Relaxed structures: Cc Cu2GeSe3(010) on F-43m GaAs(110)

1 cell of Cu2GeSe3(010) on 2 of GaAs(110), with [001] along [1-1-2]; the film is strained by +2.5% and +1.6% in the plane and −1.6% along its normal. The learned potential PET-MAD placed the film on the substrate, for up to three pairs of terminations. DFT then relaxed up to 6 Å on each side of the interface, with the rest of the substrate held and the rest of the film rigid, and the same atoms of each slab alone.

The interface (24 As, 16 Cu, 24 Ga, 8 Ge and 24 Se atoms), relaxed in r2SCAN+rVV10:
96
Lattice="3.9949 5.6497 0 -3.9949 5.6497 0 0 0 60.48" pbc="T T F"
As -0.008 1.229 7.431
As -0.008 6.878 7.431
Ga -2.005 8.071 8.1
Ga 1.99 8.071 8.1
Ga -0.001 0.015 9.584
Ga -0.001 5.665 9.584
As -2 4.246 9.684
As 1.995 4.246 9.684
As -0.001 1.387 11.65
As -0.001 7.037 11.65
Ga -1.998 8.46 11.681
Ga 1.997 8.46 11.681
Ga 0 0 13.663
As -1.998 4.237 13.663
As 1.997 4.237 13.663
Ga 0 5.65 13.663
As 0 1.412 15.661
Ga -1.997 2.825 15.661
Ga 1.997 2.825 15.661
As 0 7.062 15.661
Ga 0 0 17.658
As -1.998 4.237 17.658
As 1.997 4.237 17.658
Ga 0 5.65 17.658
As 0 1.412 19.656
Ga -1.997 2.825 19.656
Ga 1.997 2.825 19.656
As 0 7.062 19.656
Ga 0 0 21.653
As -1.998 4.237 21.653
As 1.997 4.237 21.653
Ga 0 5.65 21.653
As 0 1.412 23.651
Ga -1.997 2.825 23.651
Ga 1.997 2.825 23.651
As 0 7.062 23.651
As -1.999 4.237 25.641
As 1.995 4.241 25.649
Ga -3.991 5.65 25.644
Ga -0.008 5.651 25.648
As -0.024 1.419 27.636
As 0.015 7.068 27.645
Ga -2.002 8.45 27.627
Ga -2.002 2.872 27.67
As 1.992 4.267 29.621
Ga -3.895 5.605 29.589
Ga -0.113 5.601 29.6
As -2.007 4.122 29.739
Se -0.013 1.327 31.639
Ge -2.017 8.416 31.567
Cu 1.987 8.367 31.613
Se -0.016 6.979 31.657
Se -2.029 4.128 33.543
Se 1.988 4.129 33.508
Cu -0.024 5.45 33.547
Cu -0.022 11.121 33.531
Cu 1.903 2.707 35.441
Se -0.048 6.986 35.426
Ge 2.083 8.35 35.431
Se -0.016 1.25 35.455
Se 1.967 4.069 37.41
Se -2.051 4.164 37.417
Ge 0.077 5.531 37.431
Cu 3.875 5.535 37.413
Se -0.016 1.313 39.328
Se -0.019 6.964 39.326
Cu 1.975 8.306 39.301
Cu -2.018 8.307 39.353
Se -2.028 4.069 41.245
Se 1.941 4.166 41.237
Cu -0.119 5.535 41.242
Ge 0.077 11.18 41.223
Se -0.053 1.339 43.216
Se -0.031 6.894 43.209
Ge -1.921 8.356 43.23
Cu 1.878 8.36 43.213
Se -2.014 4.138 45.128
Se 1.978 4.139 45.125
Cu -0.023 11.13 45.1
Cu -0.021 5.482 45.152
Se -0.031 1.244 47.045
Cu 1.879 2.71 47.041
Se -0.057 6.991 47.036
Ge 2.074 8.355 47.022
Se 1.963 4.085 48.991
Se -2.037 4.159 49.017
Cu 3.883 5.535 49.036
Ge 0.078 5.556 49.041
Se -0.033 6.991 50.919
Se 0.008 1.354 50.956
Cu 1.985 8.34 50.96
Cu -2.017 8.427 51.012
Cu 0.01 5.034 52.254
Ge -0.019 10.752 52.318
Se -2.048 4.044 52.972
Se 2.031 4.067 53.058

The strained slab of Cc Cu2GeSe3(010) alone (16 Cu, 8 Ge and 24 Se atoms), relaxed in r2SCAN+rVV10:
48
Lattice="3.9949 5.6497 0 -3.9949 5.6497 0 0 0 35.84" pbc="T T F"
Se -0.002 1.245 7.11
Se -0.057 6.864 7.192
Ge -2.035 7.925 7.85
Cu 1.98 7.862 7.869
Cu -0.005 11.233 9.127
Se -2.036 4.158 9.231
Se 2 4.189 9.198
Cu -0.029 5.497 9.182
Se -0.038 1.259 11.148
Ge -1.923 2.729 11.117
Cu 1.889 2.715 11.104
Se -0.043 6.989 11.126
Se 1.956 4.074 13.103
Se -2.062 4.168 13.11
Ge 0.066 5.535 13.125
Cu 3.864 5.539 13.107
Se -0.028 1.317 15.022
Se -0.03 6.968 15.019
Cu -2.03 8.311 15.046
Cu 1.964 8.31 14.994
Se -2.039 4.073 16.939
Se 1.93 4.17 16.931
Cu -0.13 5.539 16.936
Ge 0.066 11.184 16.917
Se -0.065 1.343 18.91
Se -0.042 6.898 18.903
Ge -1.932 8.36 18.924
Cu 1.867 8.364 18.906
Se -2.025 4.142 20.821
Se 1.967 4.143 20.819
Cu -0.032 5.486 20.846
Cu -0.034 11.135 20.794
Se -0.042 1.248 22.738
Cu 1.868 2.714 22.735
Se -0.068 6.995 22.73
Ge 2.063 8.359 22.716
Se 1.951 4.089 24.685
Se -2.048 4.163 24.711
Cu 3.872 5.539 24.73
Ge 0.066 5.56 24.735
Se -0.044 6.995 26.613
Se -0.003 1.358 26.65
Cu 1.967 2.782 26.705
Cu 1.974 8.344 26.654
Cu -0.001 5.038 27.948
Ge -0.03 10.756 28.012
Se -2.059 4.048 28.666
Se 2.02 4.071 28.752
